Relaxed structures from a DFT study of an S vacancy near the interface of h-BN on monolayer MoS2

They can include metastable forms and reference structures, such as a clean host or a free molecule. Learned potentials proposed many of the starting structures, and made any amorphous part.

A periodic cell (B126Mo26N126S51, charge -1, net moment 1 μB), relaxed in r2SCAN+rVV10:
329
Lattice="11.4384 0 0 0 19.8119 0 0 0 16.3476" pbc="T T T"
S 4.217 0.632 1.507
S 1.148 1.404 1.525
S 9.515 2.156 1.519
S 6.42 2.914 1.529
S 8.627 5.189 1.549
S 9.953 10.466 1.546
S 6.848 11.228 1.521
S 3.773 11.99 1.508
S 0.705 12.749 1.507
S 9.058 13.529 1.502
S 5.975 14.297 1.493
S 2.897 15.061 1.489
S 11.259 15.827 1.491
S 8.179 16.598 1.489
S 5.098 17.365 1.488
S 2.018 18.132 1.493
S 10.382 18.899 1.497
S 7.303 19.665 1.498
S 3.336 3.762 1.578
S 0.318 4.502 1.582
S 5.488 5.965 1.567
S 10.885 7.443 1.574
S 7.735 8.199 1.56
S 4.608 8.888 1.562
S 1.596 9.626 1.561
Mo 4.214 13.791 3.047
Mo 1.14 14.551 3.046
Mo 9.496 15.322 3.044
Mo 6.415 16.087 3.04
Mo 3.337 16.848 3.04
Mo 0.26 17.612 3.044
Mo 8.619 18.378 3.045
Mo 5.538 19.146 3.047
Mo 2.461 0.097 3.058
Mo 10.823 0.861 3.063
Mo 7.747 1.625 3.065
Mo 4.663 2.397 3.086
Mo 1.591 3.169 3.107
Mo 9.953 3.918 3.099
Mo 6.863 4.675 3.103
Mo 9.071 6.95 3.117
Mo 5.972 7.699 3.13
Mo 2.888 8.383 3.149
Mo 11.271 9.212 3.126
Mo 8.178 9.986 3.095
Mo 5.084 10.733 3.079
Mo 2.025 11.487 3.073
Mo 10.38 12.269 3.069
Mo 7.291 13.03 3.056
Mo 3.807 5.477 3.195
Mo 0.71 6.234 3.201
S 4.224 0.594 4.614
S 1.142 1.356 4.625
S 9.503 2.12 4.627
S 6.43 2.879 4.633
S 9.938 10.514 4.649
S 6.843 11.267 4.629
S 3.775 12.023 4.615
S 0.709 12.781 4.614
S 9.053 13.553 4.608
S 5.971 14.313 4.6
S 2.898 15.069 4.597
S 11.259 15.83 4.596
S 8.176 16.597 4.595
S 5.097 17.358 4.594
S 2.019 18.115 4.599
S 10.377 18.879 4.602
S 7.301 19.644 4.603
S 3.352 3.642 4.679
S 0.261 4.403 4.686
S 8.628 5.165 4.656
S 5.569 5.923 4.708
S 2.464 6.68 4.737
S 10.804 7.458 4.714
S 7.744 8.223 4.667
S 4.636 8.979 4.673
S 1.607 9.727 4.669
B 2.637 13.567 7.921
N 4 14.039 7.913
N 1.547 14.511 7.916
B 6.723 14.982 7.946
B 4.272 15.455 7.911
N 8.084 15.454 7.949
B 1.821 15.927 7.914
N 5.634 15.927 7.921
N 3.183 16.4 7.916
B 10.808 16.398 7.927
N 0.732 16.871 7.927
B 8.357 16.87 7.923
B 5.905 17.343 7.931
N 9.719 17.342 7.921
N 7.267 17.815 7.925
B 9.992 18.758 7.935
B 7.539 19.231 7.939
N 8.902 19.702 7.937
B 2.638 0.361 8.039
N 6.45 0.362 7.979
B 0.188 0.833 8.004
B 9.175 1.305 7.956
B 6.722 1.777 7.986
N 10.537 1.775 7.988
N 8.084 2.248 7.962
N 5.632 2.719 8.027
B 10.809 3.191 7.999
N 0.732 3.661 8.046
B 8.357 3.663 7.965
B 5.905 4.134 8.009
N 9.719 4.134 7.974
N 7.267 4.606 7.978
B 1.004 5.077 8.029
N 4.816 5.077 8.03
N 2.365 5.548 8.042
B 9.992 5.55 7.988
B 7.54 6.022 7.99
N 11.353 6.021 8.01
B 5.089 6.493 8.01
N 8.902 6.494 7.997
B 2.637 6.964 8.012
N 6.451 6.965 8.011
B 0.186 7.437 8.019
N 4 7.436 8.008
N 1.548 7.908 8.013
B 9.174 7.909 8.035
B 6.724 8.38 8.03
N 10.536 8.381 8.048
B 4.273 8.851 8
B 1.82 9.323 8.002
N 5.635 9.323 8.025
N 3.183 9.795 7.988
N 0.73 10.267 8.024
B 5.907 10.738 8.022
B 3.455 11.209 7.968
B 1.002 11.681 7.99
N 4.817 11.681 7.981
N 2.365 12.153 7.952
B 9.99 12.153 8.042
B 7.54 12.624 8.027
N 11.351 12.625 8.004
B 5.09 13.095 7.955
N 8.901 13.097 8.033
N 6.451 13.567 7.98
B 0.185 14.039 7.954
B 9.173 14.51 7.976
N 10.535 14.983 7.952
B 3.455 17.815 7.957
B 1.005 18.287 7.962
N 4.816 18.287 7.966
N 2.366 18.758 7.996
N 11.354 19.23 7.97
B 5.088 19.702 7.999
N 3.999 0.833 8.054
N 1.549 1.303 8.058
B 4.271 2.248 8.058
B 1.821 2.719 8.066
N 3.182 3.19 8.085
B 3.454 4.605 8.052
N 8.085 8.852 8.061
B 10.807 9.796 8.052
B 8.357 10.267 8.072
N 9.719 10.739 8.08
N 7.268 11.21 8.06
N 2.637 0.361 11.248
B 6.45 0.361 11.245
N 7.539 12.625 11.246
B 11.352 12.625 11.25
N 5.088 13.097 11.242
B 8.901 13.097 11.243
N 2.637 13.569 11.239
B 6.45 13.568 11.237
N 0.186 14.041 11.236
B 3.999 14.04 11.235
B 1.548 14.512 11.232
N 9.174 14.512 11.231
N 6.723 14.984 11.227
B 10.536 14.984 11.229
N 4.272 15.455 11.225
B 8.085 15.456 11.226
N 1.821 15.927 11.225
B 5.633 15.927 11.225
B 3.182 16.399 11.225
N 10.808 16.399 11.225
B 0.731 16.871 11.226
N 8.357 16.871 11.224
N 5.906 17.342 11.224
B 9.718 17.343 11.226
N 3.455 17.814 11.227
B 7.267 17.814 11.227
N 1.003 18.286 11.23
B 4.816 18.286 11.23
B 2.365 18.758 11.235
N 9.991 18.758 11.232
N 7.54 19.229 11.235
B 11.352 19.23 11.238
N 5.089 19.701 11.241
B 8.901 19.701 11.24
N 0.186 0.832 11.253
B 3.999 0.833 11.252
B 1.548 1.304 11.26
N 9.173 1.304 11.255
N 6.723 1.776 11.259
B 10.535 1.776 11.263
N 4.272 2.248 11.27
B 8.084 2.248 11.265
N 1.82 2.719 11.279
B 5.633 2.72 11.272
B 3.182 3.191 11.283
N 10.807 3.191 11.281
B 0.731 3.663 11.288
N 8.357 3.663 11.28
N 5.906 4.135 11.287
B 9.718 4.134 11.287
N 3.455 4.606 11.298
B 7.267 4.606 11.288
N 1.003 5.078 11.303
B 4.816 5.078 11.297
B 2.365 5.55 11.304
N 9.991 5.549 11.297
N 7.54 6.021 11.295
B 11.352 6.021 11.303
N 5.088 6.493 11.302
B 8.901 6.493 11.296
N 2.637 6.965 11.309
B 6.45 6.965 11.297
N 0.186 7.436 11.303
B 3.999 7.436 11.302
B 1.548 7.908 11.302
N 9.174 7.908 11.294
N 6.722 8.38 11.291
B 10.535 8.38 11.294
N 4.271 8.852 11.293
B 8.084 8.851 11.286
N 1.82 9.323 11.291
B 5.633 9.323 11.284
B 3.182 9.795 11.284
N 10.808 9.795 11.282
B 0.731 10.266 11.278
N 8.357 10.267 11.273
N 5.905 10.738 11.268
B 9.718 10.738 11.269
N 3.454 11.21 11.266
B 7.267 11.21 11.262
N 1.004 11.682 11.261
B 4.816 11.682 11.258
B 2.365 12.153 11.255
N 9.991 12.154 11.253
B 2.636 0.362 14.449
N 3.997 0.833 14.44
N 8.899 13.095 14.442
N 6.447 0.361 14.498
B 0.186 0.832 14.496
N 1.547 1.304 14.459
B 9.172 1.304 14.547
B 6.72 1.776 14.525
N 10.535 1.774 14.533
B 4.269 2.248 14.481
B 1.819 2.719 14.503
N 5.63 2.719 14.513
N 3.18 3.19 14.502
N 8.084 8.852 14.517
B 10.805 9.795 14.522
N 0.729 10.267 14.544
B 8.355 10.266 14.476
B 5.905 10.737 14.512
N 9.717 10.738 14.463
N 7.266 11.209 14.457
B 1 11.681 14.53
N 4.816 11.681 14.526
B 9.988 12.152 14.46
B 7.538 12.623 14.456
N 11.35 12.624 14.488
B 5.088 13.095 14.519
B 2.635 13.568 14.55
N 6.449 13.567 14.482
B 0.183 14.039 14.51
N 3.998 14.039 14.545
N 1.545 14.511 14.54
B 9.171 14.51 14.479
B 6.721 14.982 14.502
N 10.533 14.982 14.498
B 4.27 15.455 14.535
N 8.082 15.454 14.495
B 1.818 15.927 14.531
N 5.632 15.927 14.521
N 3.181 16.399 14.526
B 10.806 16.398 14.518
N 0.73 16.87 14.516
B 8.354 16.869 14.521
B 5.903 17.343 14.512
N 9.716 17.341 14.525
B 3.453 17.815 14.49
N 7.265 17.814 14.521
B 1.003 18.286 14.492
N 4.814 18.287 14.482
N 2.364 18.758 14.46
B 9.99 18.757 14.525
B 7.537 19.23 14.524
N 11.352 19.229 14.496
B 5.086 19.702 14.472
N 8.9 19.7 14.534
N 8.082 2.247 14.56
B 10.807 3.19 14.564
N 0.73 3.661 14.551
B 8.355 3.662 14.59
B 5.903 4.133 14.564
N 9.717 4.133 14.599
B 3.452 4.604 14.57
N 7.265 4.605 14.594
B 1.002 5.076 14.598
N 4.814 5.077 14.577
N 2.363 5.548 14.614
B 9.989 5.549 14.606
B 7.538 6.021 14.598
N 11.351 6.021 14.606
B 5.087 6.492 14.604
N 8.9 6.494 14.595
B 2.636 6.964 14.629
N 6.449 6.965 14.589
B 0.184 7.436 14.602
N 3.998 7.436 14.619
N 1.546 7.908 14.621
B 9.172 7.909 14.558
B 6.722 8.38 14.556
N 10.534 8.381 14.555
B 4.271 8.851 14.596
B 1.818 9.323 14.595
N 5.633 9.323 14.55
N 3.181 9.795 14.591
B 3.453 11.21 14.562
N 2.363 12.153 14.551

A periodic cell (B126Mo26N126S51, charge -1, net moment 1 μB), relaxed in r2SCAN+rVV10:
329
Lattice="11.4384 0 0 0 19.8119 0 0 0 16.3476" pbc="T T T"
S 1.127 0.645 1.525
S 9.493 1.399 1.519
S 6.396 2.156 1.529
S 8.602 4.435 1.546
S 9.927 9.715 1.547
S 6.827 10.474 1.524
S 3.751 11.237 1.513
S 0.679 11.994 1.512
S 9.034 12.771 1.508
S 5.951 13.541 1.5
S 2.872 14.307 1.496
S 11.236 15.07 1.497
S 8.155 15.842 1.494
S 5.072 16.613 1.494
S 1.997 17.379 1.497
S 10.362 18.144 1.5
S 7.279 18.912 1.501
S 4.193 19.688 1.509
S 3.313 3.001 1.575
S 0.294 3.747 1.58
S 5.467 5.208 1.565
S 10.859 6.695 1.571
S 7.713 7.45 1.559
S 4.588 8.137 1.562
S 1.572 8.877 1.561
Mo 6.391 15.334 3.047
Mo 3.313 16.096 3.046
Mo 0.238 16.858 3.049
Mo 8.597 17.625 3.049
Mo 10.802 0.106 3.065
Mo 7.724 0.87 3.066
Mo 4.638 1.64 3.085
Mo 1.568 2.411 3.104
Mo 9.93 3.163 3.096
Mo 6.84 3.92 3.1
Mo 9.048 6.199 3.115
Mo 5.95 6.946 3.127
Mo 2.864 7.633 3.15
Mo 11.246 8.461 3.126
Mo 8.155 9.233 3.096
Mo 5.063 9.978 3.081
Mo 2.001 10.733 3.076
Mo 10.355 11.513 3.074
Mo 7.268 12.273 3.062
Mo 4.191 13.037 3.053
Mo 1.116 13.796 3.052
Mo 9.472 14.566 3.051
Mo 5.514 18.394 3.051
Mo 2.438 19.155 3.06
Mo 3.784 4.717 3.194
Mo 0.685 5.482 3.199
S 1.121 0.602 4.626
S 9.481 1.367 4.627
S 6.405 2.124 4.632
S 6.822 10.509 4.633
S 3.753 11.267 4.619
S 0.684 12.024 4.619
S 9.029 12.794 4.615
S 5.947 13.556 4.606
S 2.873 14.316 4.603
S 11.236 15.075 4.602
S 8.152 15.844 4.601
S 5.072 16.608 4.6
S 1.996 17.365 4.604
S 10.358 18.128 4.606
S 7.278 18.894 4.606
S 4.199 19.654 4.617
S 3.327 2.882 4.678
S 0.237 3.647 4.684
S 8.605 4.412 4.653
S 5.548 5.168 4.705
S 2.441 5.924 4.734
S 10.778 6.708 4.712
S 7.721 7.47 4.666
S 4.618 8.224 4.673
S 1.583 8.975 4.67
S 9.913 9.758 4.652
N 2.372 12.385 7.943
B 2.645 13.8 7.941
N 1.555 14.744 7.94
B 1.827 16.159 7.928
N 3.19 16.63 7.926
N 0.737 17.102 7.933
B 3.462 18.046 7.924
B 1.01 18.518 7.926
N 4.824 18.517 7.945
N 2.372 18.99 7.919
N 11.359 19.461 7.942
B 5.095 0.121 7.951
N 8.908 0.12 7.958
B 2.645 0.594 7.956
N 6.457 0.593 7.955
B 0.194 1.065 7.969
N 4.006 1.065 7.971
N 1.556 1.537 7.994
B 9.181 1.536 7.961
B 6.729 2.009 7.965
N 10.543 2.008 7.985
B 4.278 2.481 8.013
N 8.092 2.48 7.964
N 5.64 2.952 8.002
B 10.817 3.423 8.024
B 8.364 3.895 7.984
B 5.912 4.367 8.019
N 9.727 4.366 8.015
N 7.274 4.838 7.997
B 9.999 5.78 8.023
B 7.546 6.253 7.989
B 5.094 6.724 8.037
N 8.909 6.723 7.989
N 6.456 7.196 7.993
B 0.194 7.666 8.037
N 4.005 7.667 8.05
B 9.181 8.139 7.975
B 6.729 8.61 7.969
N 10.543 8.61 7.991
B 4.278 9.081 7.996
N 8.092 9.083 7.957
B 1.827 9.552 7.994
N 5.64 9.554 7.972
N 3.189 10.025 7.979
B 10.815 10.025 7.974
N 0.738 10.497 7.971
B 8.364 10.498 7.97
B 5.913 10.969 7.971
N 9.726 10.97 7.977
B 3.462 11.44 7.955
N 7.275 11.442 7.987
B 1.01 11.913 7.955
N 4.824 11.913 7.968
B 9.997 12.386 7.992
B 7.547 12.857 8.015
N 11.359 12.857 7.974
B 5.097 13.328 7.981
N 8.909 13.329 8.029
N 6.458 13.8 8.023
B 0.192 14.272 7.969
N 4.007 14.271 7.96
B 9.18 14.744 8.029
B 6.73 15.215 8.025
N 10.542 15.216 8.002
B 4.28 15.687 7.958
N 8.091 15.687 8.044
N 5.641 16.158 7.997
B 10.814 16.631 7.974
B 8.363 17.102 8.011
B 5.913 17.573 7.977
N 9.724 17.573 7.989
N 7.274 18.045 7.993
B 9.997 18.989 7.959
B 7.546 19.46 7.963
B 1.828 2.952 8.051
N 3.189 3.423 8.075
N 0.739 3.894 8.08
B 3.461 4.838 8.095
B 1.011 5.309 8.097
N 4.822 5.31 8.069
N 2.372 5.781 8.127
N 11.36 6.252 8.07
B 2.644 7.194 8.078
N 1.555 8.138 8.05
N 5.096 0.12 11.25
B 8.909 0.121 11.249
B 2.373 12.385 11.25
N 9.998 12.384 11.249
N 7.547 12.856 11.244
B 11.36 12.856 11.246
N 5.096 13.328 11.241
B 8.909 13.328 11.242
N 2.645 13.8 11.239
B 6.458 13.8 11.239
N 0.194 14.271 11.237
B 4.006 14.271 11.237
B 1.556 14.743 11.235
N 9.181 14.743 11.235
N 6.73 15.215 11.233
B 10.543 15.215 11.234
N 4.279 15.687 11.232
B 8.092 15.687 11.233
N 1.828 16.159 11.232
B 5.641 16.159 11.232
B 3.19 16.63 11.233
N 10.815 16.63 11.233
B 0.739 17.102 11.234
N 8.364 17.102 11.233
N 5.913 17.574 11.234
B 9.726 17.574 11.235
N 3.462 18.045 11.237
B 7.275 18.046 11.237
N 1.011 18.517 11.24
B 4.824 18.517 11.24
B 2.373 18.989 11.244
N 9.998 18.989 11.242
N 7.547 19.461 11.245
B 11.36 19.461 11.247
N 2.645 0.592 11.256
B 6.458 0.592 11.253
N 0.194 1.064 11.259
B 4.007 1.064 11.26
B 1.556 1.536 11.266
N 9.181 1.536 11.261
N 6.73 2.007 11.266
B 10.543 2.007 11.268
N 4.279 2.479 11.275
B 8.092 2.479 11.27
N 1.828 2.95 11.282
B 5.641 2.95 11.276
B 3.19 3.422 11.285
N 10.815 3.422 11.282
B 0.738 3.894 11.288
N 8.364 3.894 11.281
N 5.913 4.365 11.286
B 9.726 4.366 11.286
N 3.462 4.837 11.296
B 7.274 4.837 11.286
N 1.011 5.309 11.298
B 4.824 5.309 11.293
B 2.372 5.781 11.298
N 9.998 5.781 11.291
N 7.547 6.253 11.288
B 11.36 6.252 11.295
N 5.096 6.724 11.293
B 8.909 6.724 11.288
N 2.645 7.196 11.298
B 6.458 7.196 11.287
N 0.194 7.668 11.291
B 4.006 7.668 11.291
B 1.556 8.139 11.29
N 9.181 8.139 11.283
N 6.73 8.611 11.28
B 10.543 8.611 11.282
N 4.279 9.083 11.28
B 8.092 9.083 11.276
N 1.828 9.555 11.278
B 5.641 9.554 11.274
B 3.19 10.026 11.272
N 10.815 10.026 11.271
B 0.739 10.498 11.267
N 8.364 10.498 11.264
N 5.913 10.97 11.26
B 9.726 10.969 11.261
N 3.462 11.441 11.258
B 7.275 11.441 11.256
N 1.011 11.913 11.253
B 4.824 11.913 11.253
N 6.458 13.798 14.449
B 9.18 14.742 14.438
B 6.73 15.213 14.437
N 8.091 15.685 14.415
B 5.095 0.119 14.543
N 8.908 0.118 14.536
B 2.644 0.592 14.546
N 6.457 0.59 14.546
B 0.194 1.063 14.543
N 4.006 1.063 14.539
N 1.556 1.535 14.528
N 10.543 2.006 14.543
B 4.278 2.479 14.528
B 1.828 2.95 14.511
N 5.64 2.95 14.542
N 3.189 3.422 14.501
B 10.816 3.421 14.537
N 0.739 3.892 14.506
B 5.912 4.365 14.549
B 3.461 4.836 14.521
B 1.01 5.307 14.525
N 4.822 5.308 14.525
N 2.372 5.779 14.536
N 11.36 6.25 14.531
B 2.644 7.194 14.537
B 0.193 7.665 14.549
N 4.005 7.666 14.537
N 1.554 8.137 14.533
B 5.913 10.969 14.549
N 9.725 10.97 14.549
N 7.275 11.441 14.527
B 1.009 11.912 14.55
N 4.824 11.912 14.533
B 9.997 12.384 14.508
B 7.547 12.855 14.475
N 11.358 12.856 14.516
B 5.097 13.327 14.498
N 8.908 13.327 14.454
B 2.644 13.799 14.533
B 0.192 14.271 14.502
N 4.007 14.27 14.506
N 1.554 14.742 14.524
N 10.541 15.214 14.46
B 4.279 15.685 14.502
B 1.827 16.157 14.534
N 5.641 16.156 14.462
N 3.189 16.628 14.535
B 10.813 16.628 14.489
N 0.736 17.1 14.53
B 8.363 17.099 14.454
B 5.912 17.571 14.49
N 9.724 17.571 14.478
B 3.462 18.043 14.547
N 7.274 18.043 14.477
B 1.01 18.515 14.55
N 4.824 18.514 14.531
B 9.997 18.986 14.523
B 7.546 19.458 14.525
N 11.359 19.459 14.545
B 9.181 1.534 14.557
B 6.729 2.006 14.56
N 8.091 2.477 14.568
B 8.364 3.893 14.572
N 9.726 4.364 14.554
N 7.274 4.836 14.572
B 9.999 5.779 14.561
B 7.546 6.251 14.586
B 5.094 6.723 14.551
N 8.909 6.722 14.588
N 6.456 7.195 14.581
B 9.181 8.137 14.592
B 6.729 8.61 14.59
N 10.543 8.609 14.572
B 4.278 9.081 14.56
N 8.091 9.082 14.596
B 1.827 9.552 14.555
N 5.64 9.554 14.573
N 3.188 10.024 14.559
B 10.814 10.025 14.567
N 0.737 10.497 14.56
B 8.364 10.497 14.562
B 3.462 11.44 14.555
N 2.372 12.384 14.551
N 2.372 18.987 14.561

A periodic cell (B126Mo26N126S51, charge -3, net moment 1 μB), relaxed in r2SCAN+rVV10:
329
Lattice="11.4384 0 0 0 19.8119 0 0 0 16.3476" pbc="T T T"
S 0.952 0.616 1.524
S 9.319 1.375 1.514
S 6.217 2.138 1.524
S 8.433 4.413 1.543
S 9.761 9.688 1.55
S 6.661 10.446 1.531
S 3.584 11.202 1.534
S 0.512 11.964 1.523
S 8.866 12.742 1.514
S 5.782 13.51 1.509
S 2.708 14.274 1.505
S 11.069 15.042 1.503
S 7.986 15.816 1.498
S 4.903 16.586 1.497
S 1.83 17.351 1.498
S 10.191 18.119 1.499
S 7.106 18.89 1.498
S 4.017 19.663 1.505
S 3.12 2.966 1.559
S 0.127 3.705 1.564
S 5.275 5.18 1.572
S 10.711 6.654 1.577
S 7.556 7.424 1.556
S 4.418 8.122 1.575
S 1.415 8.858 1.574
Mo 6.224 15.308 3.046
Mo 3.145 16.071 3.045
Mo 0.07 16.837 3.046
Mo 8.425 17.606 3.043
Mo 5.343 18.374 3.044
Mo 10.629 0.082 3.059
Mo 7.547 0.851 3.057
Mo 4.457 1.617 3.076
Mo 1.389 2.376 3.103
Mo 9.761 3.136 3.088
Mo 6.665 3.898 3.095
Mo 8.889 6.172 3.111
Mo 5.795 6.924 3.123
Mo 11.079 8.438 3.124
Mo 7.994 9.205 3.097
Mo 4.908 9.949 3.096
Mo 1.828 10.707 3.092
Mo 10.186 11.484 3.078
Mo 7.104 12.244 3.066
Mo 4.024 13.005 3.062
Mo 0.949 13.768 3.056
Mo 9.304 14.538 3.051
Mo 2.264 19.13 3.056
Mo 3.583 4.659 3.193
Mo 0.531 5.413 3.197
Mo 2.712 7.667 3.2
S 0.945 0.57 4.622
S 9.305 1.344 4.616
S 6.227 2.104 4.619
S 8.433 4.386 4.643
S 6.667 10.483 4.638
S 3.589 11.239 4.628
S 0.511 12.003 4.624
S 8.862 12.768 4.614
S 5.783 13.531 4.605
S 2.707 14.291 4.601
S 11.067 15.052 4.596
S 7.983 15.822 4.593
S 4.904 16.587 4.591
S 1.828 17.34 4.597
S 10.185 18.105 4.597
S 7.104 18.875 4.595
S 4.026 19.631 4.606
S 3.147 2.843 4.678
S 0.06 3.609 4.683
S 5.375 5.15 4.691
S 2.275 5.909 4.735
S 10.621 6.681 4.7
S 7.566 7.437 4.663
S 4.494 8.201 4.695
S 1.384 8.97 4.694
S 9.746 9.727 4.652
B 5.146 0.13 7.932
B 2.695 0.602 7.939
N 6.508 0.6 7.944
B 9.232 1.544 7.941
B 2.695 13.807 7.939
N 4.058 14.279 7.948
B 4.33 15.694 7.939
B 1.877 16.166 7.936
N 3.24 16.638 7.921
B 3.512 18.054 7.91
B 1.06 18.526 7.93
N 4.875 18.524 7.927
N 2.422 18.997 7.915
N 11.409 19.468 7.948
N 8.959 0.128 7.955
B 0.245 1.073 7.951
N 4.057 1.073 7.957
N 1.607 1.545 7.977
B 6.779 2.017 7.952
N 10.594 2.016 7.964
B 4.329 2.489 8.002
N 8.142 2.488 7.951
B 1.879 2.96 8.028
N 5.691 2.96 8.003
B 10.868 3.431 7.991
B 8.415 3.904 7.967
B 5.962 4.376 8.025
N 9.777 4.374 7.992
N 7.324 4.846 8.004
B 10.05 5.789 8.003
B 7.597 6.261 7.996
N 8.959 6.732 7.991
N 6.507 7.204 8.022
B 0.245 7.674 8.03
B 9.232 8.146 7.973
B 6.78 8.618 7.985
N 10.594 8.618 7.993
B 4.329 9.088 8.013
N 8.142 9.091 7.969
B 1.878 9.56 8.002
N 5.69 9.562 7.993
N 3.24 10.033 7.995
B 10.866 10.033 7.978
N 0.789 10.505 7.986
B 8.415 10.505 7.972
B 5.964 10.976 7.97
N 9.777 10.978 7.986
B 3.512 11.447 7.954
N 7.326 11.45 7.988
B 1.06 11.92 7.965
N 4.875 11.92 7.964
N 2.423 12.392 7.951
B 10.049 12.393 8.001
B 7.598 12.864 8.007
N 11.41 12.865 7.996
B 5.148 13.335 7.963
N 8.96 13.337 8.038
N 6.509 13.808 8.01
B 0.243 14.28 7.988
N 1.605 14.752 7.958
B 9.231 14.751 8.038
B 6.781 15.222 8.009
N 10.592 15.224 8.03
N 8.142 15.695 8.047
N 5.692 16.165 7.978
B 10.864 16.638 7.994
N 0.787 17.11 7.957
B 8.414 17.109 8.011
B 5.964 17.581 7.957
N 9.775 17.581 8.008
N 7.325 18.052 7.986
B 10.048 18.996 7.961
B 7.597 19.468 7.951
N 3.241 3.431 8.07
N 0.79 3.902 8.056
B 3.512 4.846 8.099
B 1.063 5.317 8.079
N 4.873 5.317 8.092
N 2.423 5.788 8.136
N 11.412 6.259 8.057
B 5.145 6.732 8.061
B 2.695 7.202 8.09
N 4.056 7.675 8.081
N 1.606 8.146 8.062
N 5.148 0.128 11.239
B 8.961 0.128 11.239
N 2.697 0.6 11.245
B 6.51 0.6 11.242
N 0.246 1.071 11.25
B 4.059 1.072 11.249
N 5.148 13.336 11.248
B 8.961 13.336 11.249
N 2.697 13.807 11.245
B 6.51 13.807 11.244
N 0.246 14.279 11.242
B 4.058 14.279 11.241
B 1.607 14.751 11.239
N 9.233 14.751 11.237
N 6.782 15.223 11.234
B 10.595 15.223 11.236
N 4.331 15.694 11.232
B 8.144 15.694 11.232
N 1.88 16.166 11.231
B 5.692 16.166 11.23
B 3.241 16.638 11.23
N 10.867 16.638 11.23
B 0.79 17.11 11.23
N 8.416 17.11 11.228
N 5.965 17.581 11.228
B 9.778 17.582 11.23
N 3.514 18.053 11.229
B 7.327 18.053 11.229
N 1.063 18.525 11.232
B 4.876 18.525 11.231
B 2.424 18.997 11.235
N 10.05 18.997 11.233
N 7.599 19.468 11.234
B 11.412 19.469 11.238
B 1.607 1.544 11.256
N 9.233 1.543 11.251
N 6.782 2.014 11.255
B 10.595 2.015 11.259
N 4.331 2.486 11.265
B 8.144 2.487 11.26
N 1.879 2.958 11.274
B 5.692 2.958 11.267
B 3.241 3.43 11.278
N 10.867 3.43 11.276
B 0.79 3.902 11.284
N 8.416 3.901 11.274
N 5.965 4.373 11.281
B 9.777 4.373 11.281
N 3.514 4.845 11.294
B 7.326 4.845 11.282
N 1.062 5.316 11.299
B 4.875 5.317 11.291
B 2.424 5.788 11.299
N 10.05 5.788 11.292
N 7.599 6.26 11.289
B 11.412 6.26 11.298
N 5.148 6.732 11.296
B 8.96 6.732 11.291
N 2.697 7.204 11.304
B 6.509 7.203 11.291
N 0.245 7.675 11.299
B 4.058 7.675 11.298
B 1.607 8.147 11.298
N 9.233 8.147 11.291
N 6.782 8.619 11.288
B 10.595 8.618 11.291
N 4.331 9.091 11.29
B 8.143 9.09 11.285
N 1.88 9.562 11.289
B 5.692 9.562 11.283
B 3.241 10.034 11.283
N 10.867 10.034 11.282
B 0.791 10.505 11.279
N 8.416 10.505 11.275
N 5.965 10.977 11.271
B 9.778 10.977 11.271
N 3.514 11.449 11.269
B 7.327 11.449 11.266
N 1.063 11.921 11.264
B 4.875 11.92 11.262
B 2.424 12.392 11.259
N 10.05 12.392 11.258
N 7.599 12.864 11.252
B 11.412 12.864 11.254
B 9.233 14.75 14.434
N 10.595 15.222 14.436
N 8.144 15.693 14.41
B 8.416 17.107 14.443
N 9.777 17.579 14.447
B 5.148 0.127 14.541
N 8.961 0.125 14.522
B 2.698 0.6 14.545
N 6.51 0.598 14.534
B 0.247 1.07 14.547
N 4.059 1.071 14.53
N 1.609 1.542 14.529
B 4.331 2.487 14.52
B 1.882 2.958 14.52
N 5.693 2.958 14.52
N 3.243 3.43 14.491
N 0.792 3.9 14.519
B 5.965 4.374 14.531
B 3.515 4.844 14.513
B 1.064 5.315 14.541
N 4.876 5.316 14.498
N 2.425 5.787 14.535
N 11.413 6.258 14.548
B 5.147 6.731 14.533
B 2.697 7.202 14.539
N 4.058 7.674 14.521
N 1.608 8.145 14.541
N 7.328 11.449 14.543
B 10.05 12.392 14.517
B 7.6 12.863 14.497
N 11.412 12.864 14.513
B 5.15 13.334 14.53
N 8.962 13.335 14.459
B 2.697 13.807 14.549
N 6.511 13.806 14.473
B 0.245 14.279 14.494
N 4.06 14.278 14.528
N 1.607 14.75 14.514
B 6.783 15.221 14.454
B 4.332 15.693 14.52
B 1.879 16.165 14.523
N 5.694 16.164 14.475
N 3.242 16.636 14.532
B 10.866 16.636 14.463
N 0.789 17.108 14.498
B 5.966 17.579 14.496
B 3.514 18.052 14.546
N 7.327 18.05 14.468
B 1.062 18.523 14.533
N 4.877 18.522 14.53
N 2.425 18.995 14.549
B 10.05 18.994 14.507
B 7.599 19.466 14.518
N 11.411 19.466 14.526
B 9.234 1.542 14.561
B 6.782 2.015 14.552
N 10.596 2.013 14.551
N 8.144 2.485 14.562
B 10.869 3.429 14.558
B 8.417 3.901 14.576
N 9.779 4.372 14.568
N 7.327 4.844 14.554
B 10.052 5.787 14.58
B 7.599 6.259 14.579
N 8.961 6.73 14.592
N 6.509 7.202 14.558
B 0.247 7.673 14.569
B 9.234 8.145 14.605
B 6.782 8.617 14.586
N 10.596 8.617 14.588
B 4.331 9.088 14.56
N 8.144 9.09 14.599
B 1.88 9.559 14.57
N 5.692 9.561 14.568
N 3.241 10.032 14.563
B 10.868 10.032 14.585
N 0.791 10.505 14.57
B 8.417 10.505 14.578
B 5.966 10.976 14.568
N 9.778 10.978 14.561
B 3.514 11.447 14.577
B 1.062 11.92 14.562
N 4.877 11.92 14.556
N 2.425 12.392 14.563
